Relaxed structures: V9Cu

Films of V9Cu with (010) faces were cut to different thicknesses. Each has the bulk's composition, and bare surfaces. Indices refer to the conventional cell of the ordered crystal (Cmmm). On the cubic axes of the simpler crystal in which V and Cu aren't told apart, (010) is of the type {110}. The in-plane lattice was held at the bulk's, and all atoms relaxed.

V9Cu (Cmmm), relaxed in r2SCAN+rVV10:
{"group": "Cmmm", "cell": {"a": 3.026, "b": 3.961, "c": 21.624}, "sites": [["Cu", "2c", 0, 0.5, 0.5], ["V", "2a", 0, 0, 0], ["V", "4k", 0, 0, 0.2033], ["V", "4k", 0, 0, 0.4027], ["V", "4l", 0, 0.5, 0.1012], ["V", "4l", 0, 0.5, 0.3044]]}

The (010) surface of V9Cu (Cmmm), 4.0 Å film, relaxed in r2SCAN:
20
Lattice="21.7041 0 0 0 3.0338 0 0 0 14.9826" pbc="T T F"
V 2.197 0 6.634
V 6.601 0 6.551
Cu 10.852 0 6.572
V 15.103 0 6.551
V 19.507 0 6.634
V 0 1.517 6.616
V 4.456 1.517 6.628
V 8.643 1.517 6.609
V 13.061 1.517 6.609
V 17.249 1.517 6.628
V 2.197 1.517 8.348
V 19.507 1.517 8.348
V 0 0 8.366
V 4.456 0 8.355
V 8.643 0 8.374
V 13.061 0 8.374
V 17.249 0 8.355
V 6.601 1.517 8.431
Cu 10.852 1.517 8.41
V 15.103 1.517 8.431

The (010) surface of V9Cu (Cmmm), 4.0 Å film, relaxed in PBEsol:
20
Lattice="21.5047 0 0 0 2.9944 0 0 0 14.9826" pbc="T T F"
V 2.168 0 6.625
V 6.516 0 6.554
Cu 10.752 0 6.56
V 14.989 0 6.554
V 19.337 0 6.625
V 0 1.497 6.609
V 4.387 1.497 6.621
V 8.552 1.497 6.612
V 12.952 1.497 6.612
V 17.118 1.497 6.621
V 0 0 8.374
V 4.387 0 8.362
V 8.552 0 8.37
V 12.952 0 8.37
V 17.118 0 8.362
V 2.168 1.497 8.358
V 6.516 1.497 8.428
Cu 10.752 1.497 8.422
V 14.989 1.497 8.428
V 19.337 1.497 8.358

The (010) surface of V9Cu (Cmmm), 4.0 Å film, relaxed in r2SCAN+rVV10:
20
Lattice="21.6255 0 0 0 3.0264 0 0 0 14.9826" pbc="T T F"
V 6.569 0 6.547
V 15.056 0 6.547
V 2.189 0 6.629
Cu 10.813 0 6.573
V 19.436 0 6.629
V 0 1.513 6.612
V 4.434 1.513 6.622
V 8.609 1.513 6.608
V 13.016 1.513 6.608
V 17.191 1.513 6.622
V 0 0 8.37
V 4.434 0 8.361
V 8.609 0 8.375
V 13.016 0 8.375
V 17.191 0 8.361
V 2.189 1.513 8.353
V 6.569 1.513 8.435
Cu 10.813 1.513 8.41
V 15.056 1.513 8.435
V 19.436 1.513 8.353

The (010) surface of V9Cu (Cmmm), 5.9 Å film, relaxed in r2SCAN:
30
Lattice="21.7041 0 0 0 3.0338 0 0 0 16.9651" pbc="T T F"
V 2.176 0 6.506
V 6.472 0 6.52
V 15.232 0 6.52
V 19.528 0 6.506
V 0 1.517 6.528
V 4.277 1.517 6.508
V 17.427 1.517 6.508
Cu 10.852 0 6.613
V 8.536 1.517 6.598
V 13.168 1.517 6.598
V 0 0 8.483
V 4.302 0 8.483
V 8.616 0 8.483
V 13.088 0 8.483
V 17.403 0 8.483
V 2.156 1.517 8.483
V 6.45 1.517 8.483
Cu 10.852 1.517 8.483
V 15.254 1.517 8.483
V 19.548 1.517 8.483
V 6.472 0 10.445
Cu 10.852 0 10.352
V 15.232 0 10.445
V 0 1.517 10.438
V 8.536 1.517 10.367
V 13.168 1.517 10.367
V 2.176 0 10.46
V 19.528 0 10.46
V 4.277 1.517 10.457
V 17.427 1.517 10.457

The (010) surface of V9Cu (Cmmm), 5.9 Å film, relaxed in PBEsol:
30
Lattice="21.5047 0 0 0 2.9944 0 0 0 16.9651" pbc="T T F"
V 2.15 0 6.51
V 6.401 0 6.523
V 15.104 0 6.523
V 19.354 0 6.51
V 0 1.497 6.519
V 4.233 1.497 6.503
V 17.271 1.497 6.503
Cu 10.752 0 6.597
V 8.459 1.497 6.603
V 13.046 1.497 6.603
V 0 0 8.483
V 4.251 0 8.483
V 8.529 0 8.483
V 12.975 0 8.483
V 17.253 0 8.483
V 2.132 1.497 8.483
V 6.379 1.497 8.483
Cu 10.752 1.497 8.483
V 15.125 1.497 8.483
V 19.372 1.497 8.483
V 6.401 0 10.443
Cu 10.752 0 10.368
V 15.104 0 10.443
V 0 1.497 10.446
V 8.459 1.497 10.362
V 13.046 1.497 10.362
V 2.15 0 10.455
V 19.354 0 10.455
V 4.233 1.497 10.462
V 17.271 1.497 10.462

The (010) surface of V9Cu (Cmmm), 5.9 Å film, relaxed in r2SCAN+rVV10:
30
Lattice="21.6255 0 0 0 3.0264 0 0 0 16.9651" pbc="T T F"
V 2.167 0 6.503
V 6.447 0 6.517
V 15.178 0 6.517
V 19.459 0 6.503
V 0 1.513 6.523
V 4.263 1.513 6.505
V 17.362 1.513 6.505
Cu 10.813 0 6.615
V 8.511 1.513 6.597
V 13.115 1.513 6.597
V 0 0 8.483
V 4.285 0 8.483
V 8.586 0 8.483
V 13.039 0 8.483
V 17.34 0 8.483
V 2.149 1.513 8.483
V 6.426 1.513 8.483
Cu 10.813 1.513 8.483
V 15.2 1.513 8.483
V 19.477 1.513 8.483
V 6.447 0 10.448
Cu 10.813 0 10.35
V 15.178 0 10.448
V 0 1.513 10.443
V 8.511 1.513 10.368
V 13.115 1.513 10.368
V 2.167 0 10.462
V 19.459 0 10.462
V 4.263 1.513 10.46
V 17.362 1.513 10.46

The (010) surface of V9Cu (Cmmm), 7.9 Å film, relaxed in r2SCAN:
40
Lattice="21.7041 0 0 0 3.0338 0 0 0 18.9477" pbc="T T F"
V 2.186 0 6.578
V 6.543 0 6.562
Cu 10.852 0 6.633
V 15.161 0 6.562
V 19.519 0 6.578
V 0 1.517 6.573
V 4.325 1.517 6.557
V 8.594 1.517 6.586
V 13.11 1.517 6.586
V 17.38 1.517 6.557
V 0 0 8.439
V 4.368 0 8.428
V 8.685 0 8.433
V 13.019 0 8.433
V 17.336 0 8.428
V 2.188 1.517 8.445
V 19.516 1.517 8.445
V 6.536 1.517 8.452
Cu 10.852 1.517 8.519
V 15.168 1.517 8.452
Cu 10.852 0 10.428
V 2.188 0 10.503
V 6.536 0 10.496
V 15.168 0 10.496
V 19.516 0 10.503
V 0 1.517 10.508
V 4.368 1.517 10.52
V 8.685 1.517 10.515
V 13.019 1.517 10.515
V 17.336 1.517 10.52
Cu 10.852 1.517 12.315
V 0 0 12.374
V 4.325 0 12.391
V 8.594 0 12.362
V 13.11 0 12.362
V 17.38 0 12.391
V 2.186 1.517 12.37
V 6.543 1.517 12.386
V 15.161 1.517 12.386
V 19.519 1.517 12.37

The (010) surface of V9Cu (Cmmm), 7.9 Å film, relaxed in PBEsol:
40
Lattice="21.5047 0 0 0 2.9944 0 0 0 18.9477" pbc="T T F"
V 4.275 1.497 6.549
V 17.23 1.497 6.549
V 2.157 0 6.56
V 6.471 0 6.564
Cu 10.752 0 6.624
V 15.033 0 6.564
V 19.348 0 6.56
V 0 1.497 6.559
V 8.511 1.497 6.594
V 12.994 1.497 6.594
V 0 0 8.44
V 4.305 0 8.431
V 8.591 0 8.437
V 12.914 0 8.437
V 17.2 0 8.431
V 2.157 1.497 8.443
V 19.348 1.497 8.443
V 6.451 1.497 8.453
Cu 10.752 1.497 8.52
V 15.053 1.497 8.453
Cu 10.752 0 10.427
V 2.157 0 10.505
V 6.451 0 10.495
V 15.053 0 10.495
V 19.348 0 10.505
V 0 1.497 10.507
V 4.305 1.497 10.517
V 8.591 1.497 10.511
V 12.914 1.497 10.511
V 17.2 1.497 10.517
Cu 10.752 1.497 12.324
V 0 0 12.389
V 4.275 0 12.398
V 8.511 0 12.354
V 12.994 0 12.354
V 17.23 0 12.398
V 2.157 1.497 12.388
V 6.471 1.497 12.384
V 15.033 1.497 12.384
V 19.348 1.497 12.388

The (010) surface of V9Cu (Cmmm), 7.9 Å film, relaxed in r2SCAN+rVV10:
40
Lattice="21.6255 0 0 0 3.0264 0 0 0 18.9477" pbc="T T F"
V 2.178 0 6.573
V 6.521 0 6.559
Cu 10.813 0 6.64
V 15.105 0 6.559
V 19.447 0 6.573
V 0 1.513 6.569
V 4.311 1.513 6.553
V 8.568 1.513 6.585
V 13.057 1.513 6.585
V 17.315 1.513 6.553
V 0 0 8.441
V 4.35 0 8.432
V 8.654 0 8.437
V 12.971 0 8.437
V 17.275 0 8.432
V 2.179 1.513 8.445
V 19.446 1.513 8.445
V 6.511 1.513 8.453
Cu 10.813 1.513 8.524
V 15.115 1.513 8.453
Cu 10.813 0 10.424
V 2.179 0 10.503
V 6.511 0 10.495
V 15.115 0 10.495
V 19.446 0 10.503
V 0 1.513 10.506
V 4.35 1.513 10.516
V 8.654 1.513 10.511
V 12.971 1.513 10.511
V 17.275 1.513 10.516
Cu 10.813 1.513 12.308
V 0 0 12.379
V 4.311 0 12.394
V 8.568 0 12.362
V 13.057 0 12.362
V 17.315 0 12.394
V 2.178 1.513 12.374
V 6.521 1.513 12.388
V 15.105 1.513 12.388
V 19.447 1.513 12.374
